Relaxed structures from a DFT study of Nb on Ag's site at the top of the slip by 1/6[11-2] on (111) in Ag (Fm-3m)

They can include metastable forms and reference structures, such as a clean host or a free molecule. Learned potentials proposed many of the starting structures, and made any amorphous part.

A guest at one site (Ag107Nb, net moment 2.2 μB), relaxed in r2SCAN with the slip held:
108
Lattice="8.7081 -5.0276 0 0 10.0552 0 0.7547 0.4357 21.4072" pbc="T T T"
Ag 5.808 -1.677 1.138
Ag 8.708 -1.675 1.145
Ag 1.451 0.838 1.142
Ag 4.354 0.838 1.144
Ag 7.257 0.838 1.139
Ag 2.902 3.352 1.144
Ag 5.803 3.35 1.138
Ag 8.707 3.353 1.145
Ag 1.452 5.868 1.138
Ag 4.355 5.866 1.139
Ag 7.258 5.864 1.145
Ag 2.903 8.379 1.145
Ag 8.708 -3.351 3.512
Ag 4.357 -0.84 3.51
Ag 7.259 -0.839 3.512
Ag 2.901 1.675 3.512
Ag 5.803 1.674 3.511
Ag 8.709 1.679 3.512
Ag 1.451 4.193 3.51
Ag 4.351 4.189 3.511
Ag 7.254 4.188 3.511
Ag 2.903 6.706 3.512
Ag 5.809 6.703 3.512
Ag 1.452 9.217 3.512
Ag 7.261 -2.514 5.885
Ag 2.903 -0.002 5.886
Ag 5.811 -0.005 5.877
Ag 8.71 0.005 5.882
Ag 1.45 2.515 5.886
Ag 4.35 2.511 5.88
Ag 7.249 2.51 5.878
Ag 2.901 5.035 5.877
Ag 5.798 5.023 5.878
Ag 8.709 5.028 5.886
Ag 1.453 7.546 5.885
Ag 4.359 7.541 5.882
Ag 4.369 0.83 8.245
Ag 8.7 3.343 8.247
Ag 2.903 3.368 8.245
Ag 7.246 5.863 8.247
Ag 5.808 -1.679 8.255
Ag 8.709 -1.673 8.268
Nb 1.46 0.843 8.294
Ag 7.257 0.836 8.252
Ag 5.798 3.347 8.251
Ag 1.45 5.869 8.255
Ag 4.352 5.867 8.252
Ag 2.906 8.378 8.268
Ag 6.566 -2.909 10.696
Ag 2.214 -0.426 10.73
Ag 5.107 -0.406 10.698
Ag 8.004 -0.384 10.701
Ag 0.738 2.131 10.73
Ag 3.626 2.093 10.665
Ag 6.558 2.117 10.692
Ag 2.202 4.626 10.698
Ag 5.113 4.621 10.692
Ag 8.036 4.64 10.674
Ag 0.764 7.141 10.696
Ag 3.669 7.123 10.701
Ag 5.103 2.946 13.047
Ag 5.11 -2.079 13.066
Ag 8.004 -2.067 13.086
Ag 0.754 0.435 13.076
Ag 3.66 0.437 13.075
Ag 6.557 0.441 13.066
Ag 2.208 2.952 13.075
Ag 8.012 2.952 13.062
Ag 0.755 5.464 13.066
Ag 3.661 5.458 13.066
Ag 6.562 5.462 13.062
Ag 2.212 7.965 13.086
Ag 8.01 -3.755 15.438
Ag 3.657 -1.241 15.442
Ag 6.554 -1.235 15.444
Ag 2.207 1.274 15.441
Ag 5.111 1.278 15.435
Ag 8.013 1.273 15.44
Ag 0.754 3.787 15.442
Ag 3.662 3.787 15.435
Ag 6.558 3.786 15.429
Ag 2.208 6.294 15.444
Ag 5.109 6.303 15.44
Ag 0.753 8.815 15.438
Ag 6.561 -2.913 17.809
Ag 2.205 -0.402 17.808
Ag 5.105 -0.399 17.81
Ag 8.01 -0.403 17.813
Ag 0.755 2.111 17.808
Ag 3.658 2.112 17.808
Ag 6.561 2.114 17.807
Ag 2.207 4.62 17.81
Ag 5.112 4.625 17.807
Ag 8.011 4.625 17.804
Ag 0.758 7.139 17.809
Ag 3.656 7.139 17.813
Ag 5.11 -2.076 20.178
Ag 8.014 -2.081 20.181
Ag 0.753 0.435 20.179
Ag 3.656 0.436 20.183
Ag 6.559 0.436 20.178
Ag 2.205 2.948 20.183
Ag 5.108 2.949 20.178
Ag 8.012 2.951 20.178
Ag 0.757 5.463 20.178
Ag 3.657 5.462 20.178
Ag 6.562 5.463 20.178
Ag 2.205 7.981 20.181

A guest at one site (Ag107Nb, net moment 2 μB), relaxed in r2SCAN with the slip held:
108
Lattice="8.7081 -5.0276 0 0 10.0552 0 0.7547 0.4357 21.4072" pbc="T T T"
Ag 5.805 -1.674 1.142
Ag 8.711 -1.678 1.141
Ag 1.446 0.835 1.14
Ag 4.355 0.837 1.14
Ag 7.262 0.835 1.138
Ag 8.707 3.35 1.142
Ag 2.903 3.353 1.14
Ag 5.805 3.351 1.139
Ag 1.453 5.865 1.142
Ag 4.354 5.871 1.138
Ag 7.255 5.865 1.142
Ag 2.903 8.383 1.141
Ag 8.703 -3.354 3.512
Ag 4.354 -0.836 3.513
Ag 7.262 -0.841 3.511
Ag 2.899 1.674 3.509
Ag 5.809 1.673 3.51
Ag 8.712 1.673 3.512
Ag 1.453 4.189 3.513
Ag 4.354 4.194 3.51
Ag 7.255 4.189 3.512
Ag 2.903 6.71 3.511
Ag 5.805 6.708 3.512
Ag 1.447 9.215 3.512
Ag 7.256 -2.513 5.884
Ag 2.9 -0.003 5.885
Ag 5.807 -0.004 5.885
Ag 8.708 0 5.884
Ag 1.447 2.513 5.885
Nb 4.354 2.514 5.886
Ag 7.261 2.514 5.883
Ag 2.9 5.031 5.885
Ag 5.808 5.031 5.883
Ag 8.708 5.028 5.884
Ag 1.452 7.541 5.884
Ag 4.354 7.541 5.884
Ag 5.804 -1.681 8.259
Ag 8.704 -1.673 8.257
Ag 1.451 0.838 8.258
Ag 4.353 0.835 8.263
Ag 7.253 0.839 8.258
Ag 2.899 3.352 8.263
Ag 5.814 3.357 8.262
Ag 8.714 3.353 8.256
Ag 1.446 5.867 8.259
Ag 4.353 5.862 8.258
Ag 7.261 5.87 8.256
Ag 2.903 8.375 8.257
Ag 6.56 -2.918 10.696
Ag 2.208 -0.403 10.699
Ag 5.11 -0.407 10.705
Ag 8.011 -0.403 10.692
Ag 0.755 2.114 10.699
Ag 3.657 2.111 10.699
Ag 6.563 2.111 10.702
Ag 2.202 4.629 10.705
Ag 5.11 4.628 10.702
Ag 8.011 4.625 10.69
Ag 0.753 7.14 10.696
Ag 3.657 7.139 10.692
Ag 5.109 -2.083 13.072
Ag 8.01 -2.078 13.072
Ag 0.753 0.435 13.065
Ag 3.658 0.437 13.067
Ag 6.561 0.434 13.067
Ag 2.208 2.95 13.067
Ag 5.11 2.95 13.067
Ag 8.013 2.951 13.068
Ag 0.75 5.466 13.072
Ag 3.656 5.465 13.067
Ag 6.563 5.464 13.068
Ag 2.206 7.976 13.072
Ag 8.014 -3.755 15.44
Ag 3.66 -1.24 15.436
Ag 6.558 -1.24 15.442
Ag 2.206 1.274 15.433
Ag 5.109 1.275 15.436
Ag 8.007 1.275 15.439
Ag 0.756 3.789 15.436
Ag 3.658 3.787 15.436
Ag 6.56 3.788 15.436
Ag 2.205 6.299 15.442
Ag 5.108 6.297 15.439
Ag 0.755 8.817 15.44
Ag 6.559 -2.917 17.808
Ag 2.207 -0.4 17.808
Ag 5.107 -0.398 17.81
Ag 8.012 -0.4 17.807
Ag 0.757 2.111 17.808
Ag 3.656 2.111 17.806
Ag 6.559 2.112 17.812
Ag 2.209 4.622 17.81
Ag 5.109 4.624 17.812
Ag 8.009 4.624 17.809
Ag 0.753 7.139 17.808
Ag 3.659 7.139 17.807
Ag 5.109 -2.075 20.175
Ag 8.012 -2.078 20.175
Ag 0.751 0.434 20.175
Ag 3.657 0.438 20.182
Ag 6.561 0.435 20.181
Ag 2.207 2.948 20.182
Ag 5.108 2.949 20.178
Ag 8.011 2.949 20.182
Ag 0.758 5.461 20.175
Ag 3.658 5.464 20.181
Ag 6.56 5.464 20.182
Ag 2.206 7.977 20.175

A guest at one site (Ag107Nb, net moment 2 μB), relaxed in r2SCAN with the slip held:
108
Lattice="8.7081 -5.0276 0 0 10.0552 0 0.7547 0.4357 21.4072" pbc="T T T"
Ag 5.811 -1.679 1.141
Ag 8.71 -1.677 1.142
Ag 1.448 0.836 1.137
Ag 4.358 0.835 1.139
Ag 7.261 0.835 1.141
Ag 8.704 3.349 1.141
Ag 2.902 3.356 1.139
Ag 5.803 3.351 1.141
Ag 1.451 5.872 1.141
Ag 4.354 5.87 1.141
Ag 7.252 5.863 1.141
Ag 2.903 8.381 1.142
Ag 8.704 -3.352 3.514
Ag 4.356 -0.842 3.514
Ag 7.257 -0.838 3.514
Nb 2.903 1.676 3.513
Ag 5.809 1.676 3.514
Ag 8.708 1.675 3.514
Ag 1.449 4.193 3.514
Ag 4.356 4.193 3.514
Ag 7.257 4.19 3.514
Ag 2.903 6.704 3.514
Ag 5.805 6.704 3.514
Ag 1.449 9.214 3.514
Ag 7.253 -2.511 5.887
Ag 2.903 -0.005 5.888
Ag 5.803 0.001 5.885
Ag 8.703 0.003 5.887
Ag 1.447 2.516 5.888
Ag 4.357 2.516 5.89
Ag 7.261 2.516 5.886
Ag 2.902 5.026 5.885
Ag 5.81 5.03 5.886
Ag 8.71 5.029 5.887
Ag 1.452 7.537 5.887
Ag 4.354 7.535 5.887
Ag 5.804 -1.676 8.257
Ag 8.704 -1.673 8.261
Ag 1.452 0.839 8.26
Ag 4.354 0.837 8.259
Ag 7.253 0.839 8.257
Ag 2.902 3.352 8.259
Ag 5.811 3.355 8.259
Ag 8.711 3.352 8.257
Ag 1.451 5.864 8.257
Ag 4.353 5.862 8.257
Ag 7.259 5.868 8.257
Ag 2.903 8.374 8.261
Ag 6.56 -2.916 10.7
Ag 2.207 -0.401 10.694
Ag 5.108 -0.404 10.696
Ag 8.008 -0.399 10.699
Ag 0.756 2.112 10.694
Ag 3.66 2.113 10.695
Ag 6.562 2.112 10.696
Ag 2.204 4.626 10.696
Ag 5.11 4.627 10.696
Ag 8.01 4.624 10.695
Ag 0.755 7.139 10.7
Ag 3.658 7.135 10.699
Ag 5.107 -2.078 13.071
Ag 8.013 -2.076 13.065
Ag 0.755 0.436 13.063
Ag 3.658 0.437 13.065
Ag 6.556 0.437 13.068
Ag 2.207 2.95 13.065
Ag 5.109 2.95 13.065
Ag 8.012 2.951 13.07
Ag 0.753 5.462 13.071
Ag 3.656 5.459 13.068
Ag 6.562 5.463 13.07
Ag 2.208 7.978 13.065
Ag 8.014 -3.754 15.437
Ag 3.656 -1.236 15.438
Ag 6.561 -1.239 15.436
Ag 2.204 1.273 15.435
Ag 5.108 1.274 15.441
Ag 8.01 1.273 15.437
Ag 0.758 3.784 15.438
Ag 3.657 3.786 15.441
Ag 6.558 3.786 15.438
Ag 2.208 6.301 15.436
Ag 5.107 6.3 15.437
Ag 0.756 8.817 15.437
Ag 6.56 -2.916 17.804
Ag 2.205 -0.4 17.811
Ag 5.11 -0.403 17.81
Ag 8.015 -0.404 17.804
Ag 0.756 2.11 17.811
Ag 3.656 2.111 17.807
Ag 6.56 2.111 17.811
Ag 2.206 4.626 17.81
Ag 5.108 4.626 17.811
Ag 8.008 4.623 17.804
Ag 0.755 7.139 17.804
Ag 3.657 7.143 17.804
Ag 5.109 -2.076 20.179
Ag 8.014 -2.08 20.178
Ag 0.749 0.433 20.176
Ag 3.658 0.435 20.177
Ag 6.565 0.432 20.175
Ag 5.108 2.949 20.176
Ag 8.01 2.948 20.179
Ag 2.206 2.951 20.177
Ag 0.756 5.463 20.179
Ag 3.657 5.469 20.175
Ag 6.558 5.463 20.179
Ag 2.206 7.98 20.178

A guest at one site (Ag107Nb, net moment 2 μB), relaxed in r2SCAN with the slip held:
108
Lattice="8.7081 -5.0276 0 0 10.0552 0 0.7547 0.4357 21.4072" pbc="T T T"
Ag 5.806 -1.676 1.143
Ag 8.706 -1.672 1.143
Nb 1.451 0.838 1.143
Ag 4.358 0.838 1.143
Ag 7.257 0.838 1.143
Ag 8.706 3.348 1.143
Ag 2.905 3.355 1.143
Ag 5.805 3.352 1.143
Ag 1.451 5.866 1.143
Ag 4.354 5.866 1.143
Ag 7.253 5.865 1.143
Ag 2.905 8.376 1.143
Ag 8.704 -3.349 3.518
Ag 4.352 -0.837 3.515
Ag 7.252 -0.835 3.517
Ag 2.906 1.678 3.519
Ag 5.81 1.679 3.516
Ag 8.708 1.671 3.516
Ag 1.451 4.188 3.515
Ag 4.359 4.192 3.516
Ag 7.259 4.191 3.516
Ag 2.903 6.697 3.517
Ag 5.802 6.706 3.516
Ag 1.451 9.213 3.518
Ag 7.252 -2.51 5.889
Ag 2.903 -0.001 5.887
Ag 5.803 0.002 5.887
Ag 8.708 -0.002 5.885
Ag 1.45 2.515 5.887
Ag 4.36 2.517 5.888
Ag 7.259 2.514 5.886
Ag 2.903 5.024 5.887
Ag 5.807 5.029 5.886
Ag 8.709 5.028 5.888
Ag 1.452 7.535 5.889
Ag 4.352 7.542 5.885
Ag 5.802 -1.674 8.261
Ag 8.707 -1.676 8.254
Ag 1.452 0.838 8.257
Ag 4.353 0.839 8.253
Ag 7.256 0.839 8.261
Ag 2.903 3.35 8.253
Ag 5.809 3.354 8.261
Ag 8.71 3.351 8.254
Ag 1.451 5.862 8.261
Ag 4.354 5.865 8.261
Ag 7.257 5.867 8.254
Ag 2.902 8.378 8.254
Ag 6.561 -2.914 10.694
Ag 2.206 -0.401 10.693
Ag 5.105 -0.4 10.696
Ag 8.01 -0.405 10.698
Ag 0.756 2.111 10.693
Ag 3.658 2.112 10.693
Ag 6.561 2.113 10.699
Ag 2.206 4.621 10.696
Ag 5.111 4.625 10.699
Ag 8.011 4.625 10.691
Ag 0.757 7.139 10.694
Ag 3.655 7.14 10.698
Ag 5.109 -2.076 13.065
Ag 8.014 -2.081 13.067
Ag 0.753 0.435 13.064
Ag 3.657 0.437 13.07
Ag 6.559 0.435 13.066
Ag 2.207 2.948 13.07
Ag 5.107 2.948 13.067
Ag 8.012 2.951 13.067
Ag 0.757 5.463 13.065
Ag 3.656 5.463 13.066
Ag 6.562 5.463 13.067
Ag 2.205 7.981 13.067
Ag 8.013 -3.755 15.44
Ag 3.658 -1.24 15.439
Ag 6.563 -1.242 15.433
Ag 2.205 1.273 15.436
Ag 5.109 1.273 15.44
Ag 8.012 1.274 15.433
Ag 0.755 3.788 15.439
Ag 3.657 3.788 15.44
Ag 6.556 3.785 15.433
Ag 2.206 6.305 15.433
Ag 5.109 6.302 15.433
Ag 0.754 8.817 15.44
Ag 6.563 -2.918 17.807
Ag 2.207 -0.403 17.806
Ag 5.114 -0.406 17.804
Ag 8.013 -0.403 17.808
Ag 0.755 2.113 17.806
Ag 3.657 2.111 17.805
Ag 6.559 2.11 17.808
Ag 2.205 4.632 17.804
Ag 5.107 4.625 17.808
Ag 8.006 4.622 17.806
Ag 0.755 7.142 17.807
Ag 3.658 7.141 17.808
Ag 5.114 -2.081 20.177
Ag 8.013 -2.079 20.179
Ag 0.751 0.434 20.174
Ag 3.661 0.433 20.175
Ag 6.564 0.433 20.178
Ag 5.107 2.948 20.178
Ag 8.007 2.947 20.178
Ag 2.206 2.954 20.175
Ag 0.755 5.469 20.177
Ag 3.657 5.468 20.178
Ag 6.555 5.461 20.178
Ag 2.206 7.979 20.179

A guest at one site (Ag107Nb, net moment 2 μB), relaxed in r2SCAN with the slip held:
108
Lattice="8.7081 -5.0276 0 0 10.0552 0 0.7547 0.4357 21.4072" pbc="T T T"
Ag 5.8 -1.673 1.146
Ag 8.708 -1.678 1.144
Ag 1.455 0.84 1.148
Ag 4.359 0.84 1.145
Ag 7.257 0.833 1.145
Ag 8.708 3.347 1.147
Ag 2.907 3.354 1.145
Ag 5.807 3.353 1.145
Ag 1.451 5.859 1.146
Ag 4.35 5.868 1.145
Ag 7.253 5.868 1.147
Ag 2.901 8.38 1.144
Ag 8.707 -3.351 3.516
Ag 4.351 -0.836 3.516
Ag 7.257 -0.84 3.515
Ag 2.908 1.679 3.517
Ag 5.808 1.676 3.515
Ag 8.709 1.67 3.519
Ag 1.452 4.187 3.516
Ag 4.355 4.192 3.515
Ag 7.257 4.19 3.518
Ag 2.901 6.704 3.515
Ag 5.8 6.707 3.519
Ag 1.451 9.216 3.516
Ag 7.256 -2.514 5.883
Ag 2.902 0.002 5.882
Ag 5.805 -0.001 5.889
Ag 8.708 -0.003 5.89
Ag 1.452 2.512 5.882
Ag 4.358 2.516 5.889
Ag 7.257 2.513 5.882
Ag 2.902 5.028 5.889
Ag 5.805 5.028 5.882
Ag 8.709 5.028 5.886
Ag 1.451 7.541 5.883
Ag 4.351 7.543 5.89
Ag 5.805 -1.678 8.258
Ag 8.71 -1.68 8.256
Ag 1.453 0.839 8.258
Ag 4.352 0.839 8.256
Ag 7.258 0.838 8.257
Ag 2.903 3.35 8.256
Ag 5.807 3.353 8.256
Ag 8.708 3.353 8.252
Ag 1.449 5.866 8.258
Ag 4.355 5.866 8.257
Ag 7.257 5.865 8.252
Ag 2.9 8.383 8.256
Ag 6.563 -2.919 10.696
Ag 2.205 -0.402 10.7
Ag 5.108 -0.403 10.694
Ag 8.014 -0.403 10.693
Ag 0.755 2.111 10.7
Ag 3.655 2.11 10.696
Ag 6.56 2.113 10.695
Ag 2.205 4.625 10.694
Ag 5.11 4.625 10.695
Ag 8.009 4.624 10.694
Ag 0.753 7.143 10.696
Ag 3.658 7.141 10.693
Ag 5.112 -2.08 13.062
Ag 8.012 -2.078 13.068
Ag 0.754 0.435 13.066
Ag 3.658 0.435 13.069
Ag 6.561 0.436 13.062
Ag 2.206 2.95 13.069
Ag 5.105 2.947 13.063
Ag 8.01 2.951 13.07
Ag 0.755 5.467 13.062
Ag 3.658 5.464 13.062
Ag 6.561 5.462 13.07
Ag 2.207 7.977 13.068
Ag 8.012 -3.753 15.435
Ag 3.662 -1.244 15.433
Ag 6.562 -1.241 15.437
Ag 2.206 1.273 15.434
Ag 5.107 1.272 15.437
Ag 8.011 1.277 15.436
Ag 0.754 3.794 15.433
Ag 3.655 3.787 15.437
Ag 6.555 3.784 15.435
Ag 2.206 6.303 15.437
Ag 5.111 6.3 15.436
Ag 0.756 8.815 15.435
Ag 6.562 -2.917 17.808
Ag 2.21 -0.405 17.805
Ag 5.113 -0.405 17.807
Ag 8.012 -0.396 17.806
Ag 0.754 2.116 17.805
Ag 3.655 2.11 17.807
Ag 6.556 2.109 17.807
Ag 2.206 4.63 17.807
Ag 5.104 4.623 17.807
Ag 8.008 4.624 17.804
Ag 0.755 7.141 17.808
Ag 3.663 7.136 17.806
Ag 5.109 -2.078 20.18
Ag 8.009 -2.075 20.18
Nb 0.755 0.436 20.18
Ag 3.661 0.436 20.179
Ag 6.56 0.435 20.18
Ag 5.109 2.95 20.18
Ag 8.009 2.946 20.18
Ag 2.208 2.953 20.179
Ag 0.755 5.463 20.18
Ag 3.657 5.464 20.18
Ag 6.556 5.463 20.18
Ag 2.208 7.974 20.18
